Relaxed surfaces of Ta2ZnC (P-3m1)

Miller indices refer to the conventional cell with roughly a = 3.1 Å, c = 13.7 Å. A slab's termination, or an adsorbate's site, needn't be the most stable one. Unless it was free, the lattice is the bulk crystal's, which may come from another functional.

A (0001) slab (2 C, 4 Ta and 2 Zn atoms), relaxed in r2SCAN:
8
Lattice="3.101 0 0 -1.5505 2.6855 0 0 0 26.6405" pbc="T T F"
Zn 1.55 0.895 7.486
Ta 0 1.79 9.613
C 0 0 10.842
Ta 1.55 0.895 12.082
Ta 0 1.79 14.559
C 0 0 15.798
Ta 1.55 0.895 17.027
Zn 0 1.79 19.155

A (0001) slab with CO added as an adsorbate (9 C, 1 O, 16 Ta and 8 Zn atoms), relaxed in r2SCAN with the first 16 atoms held:
34
Lattice="6.2019 0 0 -3.101 5.371 0 0 0 26.6405" pbc="T T F"
Zn 1.55 0.895 6.236
Zn 4.651 0.895 6.236
Zn 0 3.581 6.236
Zn 3.101 3.581 6.236
Ta 0 1.79 8.363
Ta 3.101 1.79 8.363
Ta -1.55 4.476 8.363
Ta 1.55 4.476 8.363
C 0 0 9.592
C 3.101 0 9.592
C -1.55 2.686 9.592
C 1.55 2.686 9.592
Ta 1.55 0.895 10.832
Ta 4.651 0.895 10.832
Ta 0 3.581 10.832
Ta 3.101 3.581 10.832
Ta -0.001 1.788 13.301
Ta 3.1 1.787 13.315
Ta -1.55 4.475 13.315
Ta 1.548 4.475 13.315
C 1.551 2.685 14.546
C 4.648 2.684 14.546
C 3.1 5.367 14.546
C -0.001 5.369 14.563
Ta 1.535 0.901 15.783
Ta 4.664 0.901 15.783
Ta -0.001 3.562 15.783
Ta 3.1 3.579 15.794
Zn 3.098 1.729 17.882
Zn -1.498 4.501 17.882
Zn 1.495 4.499 17.882
Zn 0.002 1.802 17.953
C -0.021 1.734 19.923
O -0.035 1.691 21.061

A (0001) slab with CO added as an adsorbate (9 C, 1 O, 16 Ta and 8 Zn atoms), relaxed in r2SCAN with the first 16 atoms held:
34
Lattice="6.2019 0 0 -3.101 5.371 0 0 0 26.6405" pbc="T T F"
Zn 1.55 0.895 6.236
Zn 4.651 0.895 6.236
Zn 0 3.581 6.236
Zn 3.101 3.581 6.236
Ta 0 1.79 8.363
Ta 3.101 1.79 8.363
Ta -1.55 4.476 8.363
Ta 1.55 4.476 8.363
C 0 0 9.592
C 3.101 0 9.592
C -1.55 2.686 9.592
C 1.55 2.686 9.592
Ta 1.55 0.895 10.832
Ta 4.651 0.895 10.832
Ta 0 3.581 10.832
Ta 3.101 3.581 10.832
Ta 0 1.794 13.309
Ta 3.101 1.79 13.316
Ta -1.548 4.474 13.309
Ta 1.548 4.474 13.309
C 0 0 14.542
C -1.541 2.691 14.556
C 1.541 2.691 14.556
C 0 5.36 14.556
Ta 1.546 0.893 15.782
Ta 4.656 0.893 15.782
Ta 0 3.581 15.814
Ta 3.101 3.586 15.782
Zn 3.101 1.79 17.87
Zn 0 1.708 17.951
Zn -1.622 4.517 17.951
Zn 1.622 4.517 17.951
C 0 0 19.516
O 0 0 20.678
